Relaxed structures: Ti5NbAl6

One point defect at a time was put into Ti5NbAl6: Al vacancy (next to 4 Al, 1 Nb and 7 Ti); O interstitial. The perfect cell has 36 atoms. Its lattice was held, and the atoms relaxed.

A neutral Al vacancy (next to 4 Al, 1 Nb and 7 Ti) in Ti5NbAl6 (Immm), 36-atom cell, relaxed in r2SCAN:
35
Lattice="0 8.173 0 5.9516 -4.0865 -5.9718 -5.9516 -4.0865 -5.9718" pbc="T T T"
Ti -0.001 -8.145 -11.94
Al -0.002 -2.034 -9.951
Ti -1.972 -0.008 -9.951
Al -0.008 -6.138 -9.936
Ti 1.984 -4.082 -9.949
Ti -3.968 -4.085 -7.953
Ti -0.001 -4.093 -7.966
Al -1.977 -2.052 -7.971
Al 1.984 -2.05 -7.968
Ti -0.001 0.005 -7.965
Al 1.984 2.048 -7.963
Al -1.986 2.051 -7.962
Ti -3.968 -0.004 -7.944
Ti -1.983 -4.059 -5.968
Ti 1.984 -4.078 -5.99
Al -3.968 -2.063 -5.97
Al 0.009 -2.058 -5.974
Al 3.958 -2.058 -5.974
Nb -5.947 -0.022 -5.967
Nb -1.988 -0.022 -5.967
Nb 1.984 -0.013 -5.984
Al -3.968 2.06 -5.976
Al -0.011 2.058 -5.978
Al 3.979 2.058 -5.978
Al -1.976 -2.052 -3.964
Ti -0.004 0.008 -3.991
Ti 3.972 0.008 -3.991
Al -1.982 2.052 -3.979
Al 1.984 2.052 -3.977
Ti -3.968 4.083 -3.98
Ti -0.012 4.079 -3.979
Ti -1.983 -0.006 -1.994
Al -0.007 2.034 -1.999
Ti -1.983 4.092 -1.993
Al 0.003 6.138 -1.991

A neutral Al vacancy (next to 4 Al, 1 Nb and 7 Ti) in Ti5NbAl6 (Immm), 36-atom cell, relaxed in PBEsol:
35
Lattice="0 8.1224 0 5.9165 -4.0612 -5.9391 -5.9165 -4.0612 -5.9391" pbc="T T T"
Al -0.007 -6.1 -9.884
Ti 1.972 -4.055 -9.894
Al -0.006 -2.022 -9.895
Ti -1.962 -0.004 -9.897
Ti -3.944 -4.062 -7.911
Ti -0.001 -4.065 -7.92
Al -1.967 -2.039 -7.927
Al 1.972 -2.036 -7.923
Ti -3.944 -0.003 -7.904
Ti -0.002 0.003 -7.921
Al -1.981 2.038 -7.929
Al 1.972 2.035 -7.917
Ti 1.972 -4.045 -5.952
Ti -1.971 -4.044 -5.937
Ti 5.916 -4.044 -5.937
Al -3.944 -2.049 -5.939
Al 0.012 -2.044 -5.932
Al 3.933 -2.044 -5.932
Nb -5.913 -0.014 -5.936
Nb -1.976 -0.014 -5.936
Nb 1.972 -0.015 -5.949
Al -3.944 2.046 -5.946
Al -0.007 2.044 -5.944
Al 3.952 2.044 -5.944
Ti -0.001 0.003 -3.97
Ti 3.945 0.003 -3.97
Al -1.966 2.039 -3.955
Al 1.972 2.039 -3.956
Ti -3.944 4.057 -3.959
Ti -0.01 4.057 -3.958
Al -1.965 -2.039 -3.945
Ti -1.971 -0.004 -1.981
Al -0.005 2.023 -1.988
Ti -1.97 4.064 -1.981
Al 0.009 6.099 -1.99

A neutral O interstitial in Ti5NbAl6 (Immm), 36-atom cell, relaxed in r2SCAN:
{"group": "Imm2", "cell": {"a": 11.903, "b": 11.944, "c": 8.173}, "sites": [["Al", "2b", 0, 0.5, 0.1047], ["Al", "2b", 0, 0.5, 0.5614], ["Al", "4c", 0.1653, 0, 0.5747], ["Al", "4c", 0.1667, 0, 0.0791], ["Al", "4d", 0, 0.1663, 0.0781], ["Al", "4d", 0, 0.168, 0.5762], ["Al", "8e", 0.1648, 0.3352, 0.5787], ["Al", "8e", 0.1697, 0.3289, 0.0794], ["Nb", "2a", 0, 0, 0.8274], ["Nb", "4c", 0.1695, 0.5, 0.3202], ["O", "2b", 0, 0.5, 0.8861], ["Ti", "2a", 0, 0, 0.3283], ["Ti", "4c", 0.1692, 0.5, 0.8279], ["Ti", "4d", 0, 0.3306, 0.3202], ["Ti", "4d", 0, 0.3316, 0.8276], ["Ti", "8e", 0.1659, 0.167, 0.8262], ["Ti", "8e", 0.167, 0.1665, 0.3283]]}

A neutral O interstitial in Ti5NbAl6 (Immm), 36-atom cell, relaxed in PBEsol:
{"group": "Imm2", "cell": {"a": 11.833, "b": 11.878, "c": 8.122}, "sites": [["Al", "2a", 0, 0, 0.4462], ["Al", "2a", 0, 0, 0.9046], ["Al", "4c", 0.1649, 0.5, 0.9171], ["Al", "4c", 0.1669, 0.5, 0.4217], ["Al", "4d", 0, 0.3318, 0.9188], ["Al", "4d", 0, 0.3338, 0.4205], ["Al", "8e", 0.1648, 0.1648, 0.9212], ["Al", "8e", 0.1696, 0.1709, 0.4212], ["Nb", "2b", 0, 0.5, 0.1698], ["Nb", "4c", 0.1695, 0, 0.6624], ["O", "2a", 0, 0, 0.2233], ["Ti", "2b", 0, 0.5, 0.6704], ["Ti", "4c", 0.1695, 0, 0.1718], ["Ti", "4d", 0, 0.1687, 0.171], ["Ti", "4d", 0, 0.1692, 0.6626], ["Ti", "8e", 0.1662, 0.3334, 0.1689], ["Ti", "8e", 0.1667, 0.3332, 0.6705]]}
